Relaxed crystal structures

Nb3AsS3 (P63/m), relaxed in r2SCAN+rVV10:
{"group": "P6_3/m", "cell": {"a": 9.601, "c": 3.518}, "sites": [["Nb", "6h", 0.4835, 0.1141, 0.25], ["As", "2c", "1/3", "2/3", 0.25], ["S", "6h", 0.3468, 0.2918, 0.25]]}

Nb5S8 (C2/m), relaxed in r2SCAN+rVV10:
{"group": "C2/m", "cell": {"a": 17.494, "b": 3.352, "c": 9.208, "beta": 104.5}, "sites": [["Nb", "2d", 0, 0.5, 0.5], ["Nb", "4i", 0.2091, 0, 0.8723], ["Nb", "4i", 0.1758, 0, 0.4995], ["S", "4i", 0.59, 0, 0.3325], ["S", "4i", 0.0794, 0, 0.6695], ["S", "4i", 0.747, 0, 0.6884], ["S", "4i", 0.6496, 0, 0.0029]]}

Nb3TeS3 (P63/m), relaxed in r2SCAN+rVV10:
{"group": "P6_3/m", "cell": {"a": 10.1, "c": 3.51}, "sites": [["Nb", "6h", 0.4729, 0.0937, 0.25], ["Te", "2c", "1/3", "2/3", 0.25], ["S", "6h", 0.3589, 0.2913, 0.25]]}

Ni2Nb9S6 (P-62m), relaxed in r2SCAN+rVV10:
{"group": "P-62m", "cell": {"a": 10.198, "c": 3.389}, "sites": [["Nb", "3f", 0.5472, 0, 0], ["Nb", "6k", 0.4596, 0.197, 0.5], ["Ni", "2c", "1/3", "2/3", 0], ["S", "3f", 0.2998, 0, 0], ["S", "3g", 0.7279, 0, 0.5]]}

Nb3SeS3 (Cm), relaxed in r2SCAN+rVV10:
{"group": "Im", "cell": {"a": 6.098, "b": 3.373, "c": 12.443, "beta": 92.97}, "sites": [["Nb", "2a", 0, 0, 0], ["Nb", "2a", 0.9555, 0, 0.2544], ["Nb", "2a", 0.071, 0, 0.7402], ["S", "2a", 0.3539, 0, 0.3578], ["S", "2a", 0.6679, 0, 0.6371], ["Se", "2a", 0.364, 0, 0.8989], ["S", "2a", 0.6689, 0, 0.1084]]}

Nb3S4 (P-1), relaxed in r2SCAN+rVV10:
{"group": "P-1", "cell": {"a": 6.693, "b": 6.915, "c": 6.955, "alpha": 61.99, "beta": 76.01, "gamma": 61.08}, "sites": [["Nb", "2i", 0.2183, 0.0017, 0.9988], ["Nb", "2i", 0.2222, 0.3142, 0.4847], ["Nb", "2i", 0.7193, 0.32, 0.482], ["S", "2i", 0.0764, 0.4479, 0.7854], ["S", "2i", 0.5818, 0.4474, 0.7853], ["S", "2i", 0.9171, 0.0236, 0.2862], ["S", "2i", 0.4214, 0.0232, 0.2681]]}
